Relaxed surfaces of MnCo8 (I4/mmm)

Miller indices refer to the conventional cell with roughly a = 7.5 Å, c = 3.5 Å. A slab's termination, or an adsorbate's site, needn't be the most stable one. Unless it was free, the lattice is the bulk crystal's, which may come from another functional.

A (301) slab (40 Co and 5 Mn atoms, net moment 90.2 μB), relaxed in r2SCAN:
45
Lattice="7.5248 0 0 3.7695 6.5125 0 0 0 22.5517" pbc="T T F"
Mn 5.07 2.924 6.931
Co 1.231 0.71 7.228
Co 3.794 0.696 7.265
Co 6.297 0.68 7.267
Co 2.503 2.935 7.265
Co 7.615 2.907 7.316
Co 3.743 5.109 7.267
Co 6.33 5.134 7.316
Co 8.781 5.063 7.266
Mn 2.484 1.432 9.23
Co 5.061 1.444 9.229
Co 7.471 1.477 9.201
Co 6.288 3.626 9.244
Co 3.786 3.657 9.229
Co 5.021 5.726 9.201
Co 10.009 5.771 9.196
Co 8.754 3.662 9.266
Co 7.555 5.742 9.266
Co 4.975 0.033 11.235
Co 2.521 4.289 11.235
Mn 0 0 11.276
Co 3.794 2.188 11.291
Co 6.248 2.214 11.276
Co 8.773 2.223 11.316
Co 5.046 4.299 11.276
Co 7.5 4.325 11.261
Co 6.319 6.48 11.316
Co 3.74 0.771 13.285
Co 2.541 2.85 13.285
Co 5.007 2.887 13.307
Co 7.509 2.856 13.323
Co 6.233 5.068 13.323
Mn 8.81 5.08 13.322
Co 1.286 0.741 13.355
Co 6.273 0.786 13.35
Co 3.823 5.036 13.35
Co 4.964 1.378 15.236
Co 3.68 3.606 15.236
Co 2.513 1.449 15.286
Co 7.551 1.403 15.285
Co 8.791 3.577 15.287
Co 4.997 5.833 15.285
Co 7.5 5.816 15.287
Co 10.064 5.803 15.324
Mn 6.224 3.589 15.621

A (100) slab (24 Co and 3 Mn atoms, net moment 55.7 μB), relaxed in r2SCAN with the first 9 atoms held:
27
Lattice="3.5506 0 0 0 7.5176 0 0 0 24.3539" pbc="T T F"
Co 1.775 3.759 10.899
Co 1.775 1.298 10.995
Co 1.775 6.219 10.995
Co 0 2.46 12.157
Co 0 5.057 12.157
Co 0 0 12.253
Co 1.775 1.202 13.455
Mn 1.775 3.759 13.455
Co 1.775 6.315 13.455
Co 0 0 7.294
Co 0 2.506 7.397
Co 0 5.011 7.397
Co 1.775 1.296 8.361
Co 1.775 3.759 8.447
Co 1.775 6.222 8.361
Mn 0 0 9.69
Co 0 2.56 9.706
Co 0 4.958 9.706
Co 0 0 14.664
Co 0 2.441 14.732
Co 0 5.077 14.732
Co 1.775 1.267 15.92
Co 1.775 6.251 15.92
Co 1.775 3.759 16.033
Co 0 2.596 17.061
Co 0 4.922 17.061
Mn 0 0 17.27

A (110) slab (16 Co and 2 Mn atoms, net moment 37.2 μB), relaxed in r2SCAN with the first 6 atoms held:
18
Lattice="3.5506 0 0 1.7753 5.3158 0 0 0 23.1039" pbc="T T F"
Mn 0 0 10.648
Co 1.775 1.836 10.648
Co 3.551 3.48 10.648
Co 1.775 0 12.484
Co 3.551 1.808 12.456
Co 1.775 3.508 12.456
Co 0 0 7.214
Co 1.775 1.759 7.158
Co 3.551 3.556 7.158
Co 1.775 0 8.835
Co 3.551 1.803 8.829
Co 1.775 3.513 8.829
Co 0 0 14.164
Co 1.775 1.773 14.159
Co 3.551 3.543 14.159
Co 3.551 1.837 15.864
Co 1.775 3.478 15.864
Mn 1.775 0 16.122

A (211) slab (40 Co and 5 Mn atoms, net moment 91.9 μB), relaxed in r2SCAN:
45
Lattice="5.6044 0 0 -1.6871 7.3332 0 0 0 25.7051" pbc="T T F"
Co 1.046 4.093 7.347
Co 0.652 6.53 7.339
Co 1.655 1.675 7.387
Mn 3.754 7.224 7.642
Co 5.03 2.419 8.034
Co -1.083 4.795 8.094
Co 3.368 0.757 8.79
Co 2.786 3.25 8.751
Co 2.244 5.604 8.811
Co 1.17 1.513 9.606
Co 0.608 4.028 9.624
Co 0.009 6.432 9.579
Mn 4.478 2.329 10.439
Co 3.925 4.812 10.397
Co 3.365 7.159 10.406
Co 2.761 0.618 11.246
Co 2.168 3.069 11.219
Co 1.634 5.564 11.19
Co -0.542 6.35 12.011
Co 0.584 1.406 12.082
Co 0.057 3.88 12.076
Co 2.799 7.131 12.782
Co 3.911 2.148 12.923
Mn 3.355 4.64 12.853
Co 2.209 0.541 13.623
Co 1.049 5.4 13.629
Co 1.647 2.93 13.695
Co 0.032 1.329 14.46
Co -0.528 3.716 14.515
Co -1.062 6.211 14.486
Co 3.345 2.121 15.3
Co 2.785 4.468 15.308
Mn 2.232 6.95 15.266
Co 1.623 0.434 16.099
Co 1.096 2.848 16.127
Co 0.498 5.252 16.081
Co 5.029 1.19 16.915
Co 4.466 3.675 16.894
Co 3.924 6.029 16.955
Co 2.188 4.485 17.611
Co 1.68 6.861 17.671
Mn 2.956 2.056 18.063
Co 1.138 0.272 18.318
Co 0.453 2.749 18.366
Co 0.059 5.187 18.358
